Relaxed crystal structures

Zn5Te4S (I-4), relaxed in r2SCAN+rVV10:
{"group": "I-4", "cell": {"a": 9.381, "c": 5.934}, "sites": [["S", "2a", 0, 0, 0], ["Te", "8g", 0.2056, 0.3987, 0.001], ["Zn", "8g", 0.092, 0.185, 0.2251], ["Zn", "2d", 0, 0.5, 0.75]]}
